Relaxed structures from a DFT study of these cases:
- SrSnO3 (Pnma)
- perovskite SrSnO3; stress-free
- ilmenite-type SrSnO3; stress-free
- 4H hexagonal SrSnO3; stress-free
- defect-pyrochlore SrSnO3; stress-free

They can include metastable forms, forms that only their symmetry keeps from distorting, and reference structures, such as a clean host or a free molecule. Many lattices were held, and may come from another functional. Learned potentials proposed many of the starting structures, and made any amorphous part.

A crystal, started in the perovskite structure (SrSnO3), relaxed in PBEsol with the lattice free:
{"group": "Pnma", "cell": {"a": 5.738, "b": 8.079, "c": 5.708}, "sites": [["O", "4c", 0.018, 0.25, 0.9258], ["O", "8d", 0.2141, 0.0393, 0.2866], ["Sn", "4a", 0, 0, 0], ["Sr", "4c", 0.0331, 0.75, 0.5074]]}

A crystal, started in the perovskite structure (SrSnO3), relaxed in r2SCAN+rVV10 with the lattice free:
{"group": "Pnma", "cell": {"a": 5.714, "b": 8.069, "c": 5.71}, "sites": [["O", "4c", 0.0133, 0.25, 0.932], ["O", "8d", 0.2173, 0.0358, 0.2831], ["Sn", "4a", 0, 0, 0], ["Sr", "4c", 0.0268, 0.75, 0.5055]]}

A crystal, started in the perovskite structure (SrSnO3), relaxed in LDA with the lattice free:
{"group": "Pnma", "cell": {"a": 5.684, "b": 8.001, "c": 5.654}, "sites": [["O", "4c", 0.018, 0.25, 0.9253], ["O", "8d", 0.2139, 0.0396, 0.2868], ["Sn", "4a", 0, 0, 0], ["Sr", "4c", 0.0338, 0.75, 0.5076]]}

A crystal, started in the ilmenite structure (SrSnO3), relaxed in PBEsol with the lattice free:
{"group": "R-3", "cell": {"a": 5.611, "c": 16.097}, "sites": [["O", "18f", 0.0152, 0.6136, 0.4263], ["Sn", "6c", 0, 0, 0.1575], ["Sr", "6c", 0, 0, 0.3664]]}

A crystal, started in the ilmenite structure (SrSnO3), loosely relaxed in r2SCAN+rVV10 with the lattice free:
{"group": "R-3", "cell": {"a": 5.601, "c": 16.105}, "sites": [["O", "18f", 0.0145, 0.612, 0.4267], ["Sn", "6c", 0, 0, 0.1576], ["Sr", "6c", 0, 0, 0.3664]]}

A crystal, started in the ilmenite structure (SrSnO3), loosely relaxed in LDA with the lattice free:
{"group": "R-3", "cell": {"a": 5.563, "c": 15.907}, "sites": [["O", "18f", 0.0157, 0.6137, 0.4261], ["Sn", "6c", 0, 0, 0.1571], ["Sr", "6c", 0, 0, 0.3659]]}

A crystal, started in the hexagonal perovskite structure (SrSnO3), relaxed in PBEsol with the lattice free:
{"group": "P31c", "cell": {"a": 5.799, "c": 9.987}, "sites": [["O", "6c", 0.0055, 0.4117, 0.5123], ["O", "6c", 0.1063, 0.7371, 0.2611], ["Sn", "2b", "1/3", "2/3", 0.1147], ["Sn", "2b", "1/3", "2/3", 0.3995], ["Sr", "2a", 0, 0, 0.4208], ["Sr", "2b", "1/3", "2/3", 0.7277]]}

A crystal, started in the hexagonal perovskite structure (SrSnO3), loosely relaxed in r2SCAN+rVV10 with the lattice free:
{"group": "P31c", "cell": {"a": 5.791, "c": 9.922}, "sites": [["O", "6c", 0.0029, 0.4178, 0.5096], ["O", "6c", 0.1112, 0.7438, 0.26], ["Sn", "2b", "1/3", "2/3", 0.1145], ["Sn", "2b", "1/3", "2/3", 0.399], ["Sr", "2a", 0, 0, 0.4269], ["Sr", "2b", "1/3", "2/3", 0.7337]]}

A crystal, started in the hexagonal perovskite structure (SrSnO3), loosely relaxed in LDA with the lattice free:
{"group": "P31c", "cell": {"a": 5.739, "c": 9.898}, "sites": [["O", "6c", 0.0056, 0.4116, 0.5123], ["O", "6c", 0.1062, 0.7378, 0.261], ["Sn", "2b", "1/3", "2/3", 0.1146], ["Sn", "2b", "1/3", "2/3", 0.3997], ["Sr", "2a", 0, 0, 0.4209], ["Sr", "2b", "1/3", "2/3", 0.7276]]}

A crystal, started in the pyrochlore structure (SrSnO3), relaxed in PBEsol with the lattice free:
{"group": "Fd-3m", "origin": 2, "cell": {"a": 10.599}, "sites": [["O", "48f", 0.0855, 0.375, 0.375], ["Sn", "16c", 0, 0, 0], ["Sr", "16d", 0, 0, 0.5]]}

A crystal, started in the pyrochlore structure (SrSnO3), loosely relaxed in r2SCAN+rVV10 with the lattice free:
{"group": "Fd-3m", "origin": 2, "cell": {"a": 10.586}, "sites": [["O", "48f", 0.084, 0.375, 0.375], ["Sn", "16c", 0, 0, 0], ["Sr", "16d", 0, 0, 0.5]]}

A crystal, started in the pyrochlore structure (SrSnO3), loosely relaxed in LDA with the lattice free:
{"group": "Fd-3m", "origin": 2, "cell": {"a": 10.503}, "sites": [["O", "48f", 0.0856, 0.375, 0.375], ["Sn", "16c", 0, 0, 0], ["Sr", "16d", 0, 0, 0.5]]}
